Relaxed structures from a DFT study of Al on Si's site at the 90° Shockley partial in Si (Fd-3m)

They can include metastable forms and reference structures, such as a clean host or a free molecule. Learned potentials proposed many of the starting structures, and made any amorphous part.

The defect in the dipole's cell (AlSi575, charge +1), relaxed in r2SCAN:
576
Lattice="18.8602 -18.9094 0.0129 21.0645 18.9094 -0.0214 0 0 15.3992" pbc="T T T"
Si 19.637 -16.15 0.019
Si 21.829 -15.351 0.02
Si 15.064 -13.001 0.014
Si 21.733 -12.993 0.014
Si 17.287 -12.206 0.016
Si 23.92 -12.166 0.012
Si 10.548 -9.869 0.017
Si 17.257 -9.838 0.013
Si 23.89 -9.825 0.008
Si 19.483 -9.054 0.011
Si 19.515 -6.691 0.012
Si 28.319 -5.952 0.018
Si 8.261 -5.885 0.01
Si 15.067 -5.897 0.006
Si 21.743 -5.903 0.008
Si 28.361 -3.617 0.024
Si 15.166 -3.53 0.005
Si 21.851 -3.541 0.009
Si 3.682 -2.758 0.02
Si 17.439 -2.757 0.006
Si 24.086 -2.754 0
Si 17.738 -0.406 0.013
Si 1.085 0.396 0.029
Si 19.977 0.397 -0.004
Si 20.262 2.748 0.006
Si 34.003 2.695 0.013
Si 7.341 2.791 0.002
Si 13.746 2.895 0.016
Si 29.338 3.421 0.033
Si 22.512 3.541 0.005
Si 36.218 3.539 0.001
Si 15.955 3.606 0.007
Si 29.362 5.822 0.02
Si 16.018 5.943 0.008
Si 22.62 5.901 0.003
Si 31.608 6.637 0.001
Si 18.229 6.711 0.002
Si 24.865 6.675 0.006
Si 24.895 9.043 0.002
Si 11.643 9.069 -0.01
Si 18.249 9.059 0.003
Si 13.851 9.831 0.023
Si 20.458 9.849 -0.003
Si 27.129 9.826 0.013
Si 20.422 12.207 -0.005
Si 27.105 12.203 0.001
Si 16.019 12.955 -0.014
Si 22.634 12.993 -0.006
Si 22.535 15.354 -0.007
Si 18.102 16.137 -0.012
Si 30.548 -2.875 0.103
Si 3.349 -0.399 0.081
Si 7.63 0.427 0.073
Si 13.822 12.167 0.052
Si 13.349 0.613 0.263
Al 31.133 -0.566 0.663
Si 11.135 0.617 1.255
Si 11.719 -3.426 1.807
Si 33.388 -0.562 1.75
Si 10.578 2.869 1.761
Si 16.317 -16.145 1.941
Si 18.522 -15.347 1.944
Si 18.418 -12.988 1.939
Si 25.024 -12.957 1.923
Si 13.892 -12.259 1.938
Si 20.627 -12.2 1.937
Si 13.89 -9.865 1.93
Si 20.593 -9.842 1.934
Si 27.188 -9.814 1.907
Si 16.129 -9.064 1.939
Si 29.409 -9.087 1.926
Si 9.43 -9.044 1.942
Si 22.802 -9.044 1.935
Si 29.402 -6.763 1.93
Si 16.163 -6.687 1.941
Si 22.829 -6.692 1.933
Si 9.435 -6.639 1.93
Si 18.409 -5.908 1.938
Si 25.044 -5.91 1.925
Si 11.686 -5.826 1.87
Si 25.136 -3.557 1.929
Si 4.834 -3.536 1.949
Si 18.515 -3.543 1.941
Si 33.752 -2.861 1.937
Si 20.766 -2.753 1.93
Si 14.054 -2.702 1.909
Si 21.047 -0.4 1.913
Si 27.618 -0.426 1.897
Si 23.319 0.386 1.864
Si 37.707 0.404 1.913
Si 23.624 2.737 1.917
Si 4.076 2.761 1.935
Si 16.968 2.756 1.936
Si 32.727 3.372 1.934
Si 19.194 3.545 1.932
Si 25.918 3.484 1.913
Si 6.23 3.608 1.906
Si 12.713 3.73 1.921
Si 32.718 5.792 1.923
Si 19.299 5.902 1.928
Si 25.99 5.863 1.92
Si 12.736 6.039 1.93
Si 14.952 6.74 1.934
Si 21.523 6.695 1.926
Si 8.345 6.77 1.864
Si 28.267 9.027 1.936
Si 14.954 9.07 1.942
Si 21.557 9.057 1.925
Si 23.783 9.844 1.924
Si 17.155 9.851 1.926
Si 17.114 12.196 1.923
Si 23.757 12.21 1.922
Si 19.311 12.989 1.921
Si 25.981 13.006 1.925
Si 19.205 15.343 1.914
Si 21.398 16.143 1.915
Si 21.081 18.502 1.923
Si 31.596 -5.982 2.012
Si 27.351 -2.787 1.951
Si 7.059 -2.708 1.957
Si 14.528 -0.372 2.01
Si 4.48 0.413 2.001
Si 16.745 0.4 1.961
Si 30.376 2.643 2.031
Si 28.251 6.626 1.957
Si 31.557 -3.646 2.051
Si 6.792 -0.341 2.107
Si 29.784 0.35 2.42
Si 11.234 -0.342 3.462
Si 34.317 0.354 3.715
Si 9.47 3.683 3.697
Si 26.09 -9.066 3.839
Si 12.774 -9.034 3.847
Si 26.092 -6.736 3.849
Si 12.791 -6.633 3.825
Si 24.066 -2.762 3.849
Si 10.658 -2.649 3.755
Si 24.284 -0.407 3.83
Si 36.602 -0.41 3.81
Si 1.102 0.404 3.847
Si 26.5 0.36 3.783
Si 33.992 2.71 3.835
Si 13.687 2.784 3.827
Si 22.524 3.538 3.842
Si 36.213 3.538 3.838
Si 22.63 5.903 3.845
Si 9.45 6.009 3.767
Si 24.877 6.681 3.841
Si 18.238 9.041 3.848
Si 24.912 9.058 3.843
Si 20.448 9.837 3.849
Si 20.414 12.195 3.846
Si 27.148 12.251 3.845
Si 22.623 12.984 3.845
Si 22.518 15.342 3.841
Si 18.107 16.145 3.84
Si 19.644 -16.145 3.869
Si 21.834 -15.343 3.871
Si 15.064 -13.006 3.859
Si 21.732 -12.991 3.863
Si 17.287 -12.212 3.862
Si 23.927 -12.193 3.858
Si 10.546 -9.873 3.863
Si 17.26 -9.846 3.86
Si 23.889 -9.848 3.856
Si 19.484 -9.06 3.859
Si 19.516 -6.699 3.858
Si 28.309 -6.031 3.851
Si 15.051 -5.871 3.864
Si 21.739 -5.906 3.856
Si 8.323 -5.806 3.863
Si 28.325 -3.721 3.861
Si 21.842 -3.55 3.853
Si 34.811 -3.615 3.877
Si 15.125 -3.493 3.87
Si 8.311 -3.39 3.855
Si 3.657 -2.767 3.864
Si 17.417 -2.744 3.867
Si 3.334 -0.406 3.87
Si 17.721 -0.393 3.921
Si 13.43 0.426 3.902
Si 19.992 0.395 3.871
Si 20.273 2.748 3.853
Si 26.986 2.691 3.875
Si 7.296 2.893 3.857
Si 15.903 3.554 3.856
Si 29.353 5.827 3.917
Si 15.995 5.907 3.857
Si 31.606 6.632 3.854
Si 18.21 6.689 3.85
Si 11.644 6.774 3.852
Si 11.638 9.095 3.857
Si 13.857 9.821 3.873
Si 27.15 9.858 3.852
Si 13.837 12.148 3.897
Si 16.023 12.955 3.863
Si 30.46 -2.848 4.009
Si 29.319 3.427 3.973
Si 7.704 0.603 4.122
Si 29.875 -0.609 4.584
Si 9.907 0.606 5.123
Si 27.662 -0.615 5.548
Si 10.448 2.851 5.629
Si 11.709 -3.435 5.739
Si 33.423 -0.428 5.717
Si 37.723 0.399 5.722
Si 8.357 6.75 5.715
Si 16.301 -16.153 5.789
Si 18.51 -15.356 5.794
Si 18.41 -12.996 5.79
Si 25.022 -12.944 5.797
Si 13.937 -12.207 5.784
Si 20.62 -12.208 5.789
Si 20.584 -9.851 5.786
Si 13.912 -9.831 5.771
Si 27.193 -9.825 5.76
Si 22.792 -9.061 5.78
Si 29.401 -9.062 5.792
Si 9.428 -9.049 5.789
Si 16.146 -9.049 5.782
Si 16.176 -6.681 5.779
Si 22.811 -6.714 5.782
Si 29.396 -6.738 5.797
Si 9.433 -6.648 5.785
Si 31.603 -5.995 5.833
Si 18.42 -5.906 5.781
Si 25.021 -5.946 5.775
Si 11.679 -5.833 5.763
Si 4.818 -3.551 5.78
Si 25.079 -3.611 5.779
Si 18.527 -3.546 5.781
Si 27.286 -2.9 5.77
Si 20.775 -2.752 5.78
Si 33.705 -2.793 5.78
Si 7.029 -2.709 5.771
Si 14.015 -2.696 5.818
Si 21.054 -0.401 5.791
Si 4.32 0.407 5.822
Si 16.587 0.406 5.846
Si 23.288 0.403 5.774
Si 16.955 2.749 5.783
Si 4.079 2.773 5.784
Si 23.597 2.753 5.779
Si 19.19 3.538 5.774
Si 25.871 3.525 5.775
Si 32.858 3.509 5.788
Si 6.238 3.629 5.801
Si 12.661 3.584 5.754
Si 12.705 5.93 5.762
Si 19.297 5.899 5.775
Si 25.971 5.892 5.777
Si 32.78 5.882 5.776
Si 14.918 6.696 5.782
Si 21.525 6.686 5.771
Si 28.224 6.668 5.809
Si 14.938 9.038 5.794
Si 21.557 9.049 5.771
Si 28.256 9.053 5.786
Si 17.148 9.815 5.776
Si 23.783 9.832 5.77
Si 17.123 12.156 5.773
Si 23.753 12.198 5.767
Si 19.309 12.985 5.77
Si 25.974 12.993 5.768
Si 19.214 15.344 5.765
Si 21.406 16.145 5.768
Si 21.118 18.51 5.754
Si 31.573 -3.669 5.879
Si 6.528 -0.374 5.883
Si 14.265 -0.334 5.947
Si 30.631 2.682 5.882
Si 31.238 0.376 6.185
Si 9.813 -0.374 7.31
Si 26.744 0.335 7.545
Si 10.409 -2.682 7.597
Si 24.431 -0.407 7.644
Si 34.517 0.367 7.61
Si 9.466 3.675 7.588
Si 9.442 5.999 7.642
Si 19.643 -16.149 7.719
Si 21.832 -15.348 7.721
Si 15.068 -12.996 7.715
Si 21.737 -12.989 7.714
Si 17.289 -12.203 7.717
Si 23.923 -12.161 7.712
Si 10.547 -9.865 7.716
Si 17.259 -9.836 7.713
Si 23.897 -9.818 7.708
Si 12.782 -9.053 7.698
Si 19.484 -9.053 7.711
Si 26.106 -9.037 7.685
Si 12.812 -6.667 7.675
Si 19.515 -6.69 7.712
Si 26.126 -6.696 7.699
Si 8.26 -5.884 7.709
Si 15.066 -5.897 7.706
Si 21.742 -5.902 7.708
Si 28.34 -5.929 7.719
Si 28.382 -3.584 7.727
Si 34.805 -3.631 7.682
Si 8.185 -3.511 7.699
Si 15.164 -3.529 7.705
Si 21.846 -3.541 7.71
Si 3.683 -2.759 7.721
Si 17.437 -2.756 7.706
Si 24.079 -2.753 7.701
Si 17.735 -0.406 7.714
Si 36.729 -0.41 7.666
Si 1.098 0.399 7.733
Si 19.972 0.398 7.697
Si 20.259 2.748 7.705
Si 27.017 2.695 7.664
Si 34.012 2.703 7.715
Si 7.341 2.79 7.702
Si 13.746 2.894 7.715
Si 29.328 3.433 7.737
Si 22.508 3.542 7.704
Si 36.224 3.547 7.705
Si 15.956 3.604 7.705
Si 29.357 5.831 7.717
Si 16.019 5.94 7.706
Si 22.618 5.902 7.702
Si 31.606 6.643 7.699
Si 11.647 6.741 7.682
Si 18.229 6.708 7.702
Si 24.862 6.677 7.704
Si 24.894 9.045 7.701
Si 11.643 9.065 7.688
Si 18.251 9.056 7.704
Si 13.851 9.826 7.719
Si 20.459 9.847 7.697
Si 27.127 9.832 7.711
Si 13.826 12.161 7.747
Si 20.425 12.204 7.695
Si 27.103 12.207 7.699
Si 16.023 12.942 7.686
Si 22.635 12.992 7.694
Si 22.537 15.352 7.693
Si 18.106 16.133 7.687
Si 30.597 -2.848 7.843
Si 3.357 -0.399 7.783
Si 7.63 0.427 7.772
Si 13.349 0.612 7.962
Si 31.144 -0.605 8.363
Si 11.135 0.616 8.955
Si 33.346 -0.605 9.375
Si 11.718 -3.425 9.507
Si 10.579 2.867 9.46
Si 16.323 -16.146 9.641
Si 18.526 -15.346 9.644
Si 18.42 -12.988 9.638
Si 25.024 -12.959 9.623
Si 13.893 -12.256 9.637
Si 20.628 -12.199 9.637
Si 13.89 -9.863 9.629
Si 20.594 -9.841 9.633
Si 27.186 -9.819 9.606
Si 16.129 -9.063 9.639
Si 29.405 -9.094 9.624
Si 9.43 -9.041 9.642
Si 22.803 -9.042 9.634
Si 29.399 -6.774 9.629
Si 16.163 -6.686 9.641
Si 22.831 -6.691 9.632
Si 9.435 -6.637 9.63
Si 18.408 -5.908 9.637
Si 25.046 -5.909 9.624
Si 11.685 -5.824 9.57
Si 25.135 -3.556 9.626
Si 4.834 -3.537 9.649
Si 18.513 -3.542 9.641
Si 33.749 -2.897 9.628
Si 20.762 -2.752 9.631
Si 14.054 -2.701 9.61
Si 21.039 -0.399 9.617
Si 27.595 -0.428 9.574
Si 23.308 0.39 9.569
Si 37.72 0.404 9.611
Si 23.618 2.74 9.617
Si 4.078 2.76 9.635
Si 16.968 2.756 9.636
Si 32.728 3.383 9.63
Si 19.194 3.545 9.633
Si 25.91 3.491 9.613
Si 6.23 3.607 9.605
Si 12.713 3.729 9.62
Si 32.717 5.799 9.62
Si 19.299 5.901 9.629
Si 25.987 5.868 9.619
Si 12.736 6.037 9.629
Si 14.953 6.736 9.631
Si 21.523 6.695 9.627
Si 8.343 6.767 9.563
Si 28.265 9.034 9.633
Si 14.956 9.064 9.638
Si 21.558 9.056 9.626
Si 17.156 9.847 9.627
Si 23.783 9.843 9.624
Si 17.118 12.192 9.625
Si 23.757 12.209 9.623
Si 19.313 12.987 9.62
Si 25.981 13.006 9.626
Si 19.209 15.339 9.614
Si 21.399 16.141 9.615
Si 21.089 18.501 9.623
Si 31.595 -6.011 9.709
Si 27.351 -2.785 9.652
Si 7.059 -2.709 9.657
Si 14.528 -0.372 9.711
Si 4.484 0.413 9.702
Si 16.745 0.401 9.664
Si 30.376 2.647 9.719
Si 28.246 6.638 9.652
Si 31.572 -3.685 9.775
Si 6.794 -0.342 9.808
Si 29.79 0.338 9.997
Si 11.233 -0.341 11.162
Si 34.275 0.338 11.381
Si 9.471 3.682 11.397
Si 26.089 -9.068 11.537
Si 12.774 -9.033 11.546
Si 26.091 -6.739 11.548
Si 12.791 -6.632 11.525
Si 28.307 -6.036 11.549
Si 24.069 -2.759 11.546
Si 10.658 -2.649 11.455
Si 24.295 -0.403 11.525
Si 36.58 -0.415 11.481
Si 1.105 0.404 11.547
Si 26.515 0.366 11.48
Si 33.985 2.702 11.527
Si 13.687 2.784 11.528
Si 22.524 3.538 11.545
Si 36.209 3.531 11.534
Si 22.63 5.904 11.547
Si 9.45 6.007 11.465
Si 24.877 6.682 11.543
Si 18.239 9.041 11.549
Si 24.912 9.058 11.545
Si 20.448 9.837 11.55
Si 20.414 12.195 11.546
Si 27.148 12.25 11.546
Si 22.623 12.983 11.545
Si 22.518 15.341 11.54
Si 18.106 16.145 11.536
Si 19.647 -16.146 11.569
Si 21.835 -15.344 11.569
Si 15.061 -13.01 11.557
Si 21.732 -12.992 11.562
Si 17.285 -12.214 11.56
Si 23.926 -12.194 11.557
Si 10.546 -9.872 11.562
Si 17.259 -9.848 11.558
Si 23.888 -9.85 11.555
Si 19.484 -9.061 11.557
Si 19.517 -6.699 11.556
Si 15.051 -5.871 11.564
Si 21.74 -5.905 11.555
Si 8.323 -5.806 11.564
Si 28.328 -3.726 11.558
Si 34.808 -3.608 11.584
Si 15.125 -3.493 11.571
Si 21.844 -3.548 11.551
Si 8.311 -3.391 11.555
Si 3.658 -2.768 11.565
Si 17.417 -2.743 11.568
Si 3.336 -0.408 11.571
Si 17.721 -0.392 11.624
Si 13.429 0.426 11.603
Si 19.992 0.396 11.576
Si 20.273 2.748 11.555
Si 26.984 2.699 11.571
Si 7.296 2.892 11.557
Si 15.903 3.554 11.557
Si 29.349 5.834 11.603
Si 15.995 5.908 11.558
Si 31.605 6.634 11.553
Si 18.21 6.688 11.552
Si 11.644 6.772 11.55
Si 11.638 9.093 11.555
Si 13.86 9.809 11.569
Si 27.151 9.858 11.554
Si 13.843 12.132 11.595
Si 16.022 12.957 11.559
Si 30.468 -2.868 11.708
Si 29.314 3.443 11.657
Si 7.704 0.602 11.823
Si 29.914 -0.61 12.191
Si 9.908 0.607 12.824
Si 27.706 -0.619 13.221
Si 10.448 2.851 13.329
Si 11.709 -3.436 13.439
Si 33.404 -0.417 13.402
Si 37.701 0.395 13.404
Si 8.357 6.748 13.414
Si 21.104 18.508 13.445
Si 16.296 -16.156 13.485
Si 18.507 -15.36 13.49
Si 18.408 -12.999 13.489
Si 25.021 -12.945 13.496
Si 13.937 -12.209 13.482
Si 20.618 -12.21 13.488
Si 20.582 -9.853 13.486
Si 13.912 -9.831 13.47
Si 27.192 -9.827 13.458
Si 9.429 -9.051 13.489
Si 22.791 -9.062 13.479
Si 29.4 -9.065 13.49
Si 16.146 -9.05 13.481
Si 16.177 -6.681 13.478
Si 22.811 -6.714 13.48
Si 29.393 -6.741 13.496
Si 9.434 -6.649 13.486
Si 31.607 -6.013 13.524
Si 18.421 -5.907 13.481
Si 25.021 -5.945 13.473
Si 11.679 -5.834 13.463
Si 4.818 -3.552 13.481
Si 25.083 -3.608 13.473
Si 18.529 -3.546 13.48
Si 27.292 -2.9 13.465
Si 20.778 -2.752 13.48
Si 33.687 -2.785 13.48
Si 7.029 -2.709 13.471
Si 14.015 -2.696 13.519
Si 21.066 -0.401 13.492
Si 4.32 0.407 13.522
Si 16.586 0.407 13.547
Si 23.306 0.4 13.476
Si 30.62 2.698 13.546
Si 4.078 2.772 13.483
Si 16.956 2.75 13.484
Si 23.602 2.751 13.479
Si 19.19 3.538 13.476
Si 25.876 3.523 13.479
Si 32.854 3.504 13.482
Si 6.238 3.628 13.501
Si 12.661 3.586 13.454
Si 12.705 5.932 13.462
Si 19.297 5.899 13.476
Si 25.974 5.891 13.478
Si 32.781 5.879 13.474
Si 14.918 6.697 13.483
Si 21.525 6.687 13.473
Si 28.229 6.661 13.508
Si 14.938 9.039 13.496
Si 21.557 9.049 13.472
Si 28.258 9.047 13.486
Si 17.147 9.819 13.475
Si 23.783 9.832 13.471
Si 17.118 12.163 13.473
Si 23.753 12.198 13.467
Si 19.307 12.988 13.469
Si 25.974 12.992 13.469
Si 19.209 15.347 13.465
Si 21.405 16.145 13.466
Si 31.564 -3.695 13.582
Si 6.528 -0.375 13.584
Si 14.264 -0.334 13.647
Si 31.223 0.408 13.801
Si 9.813 -0.373 15.01
Si 26.791 0.326 15.242
Si 10.409 -2.682 15.297
Si 24.463 -0.412 15.342
Si 34.503 0.359 15.315
Si 9.466 3.676 15.287
Si 9.441 6.001 15.342
Si 12.782 -9.055 15.397
Si 26.098 -9.048 15.384
Si 12.812 -6.668 15.375
Si 26.111 -6.712 15.398
Si 34.791 -3.616 15.386
Si 8.185 -3.511 15.399
Si 36.718 -0.409 15.359
Si 27.029 2.688 15.364
Si 11.647 6.743 15.382
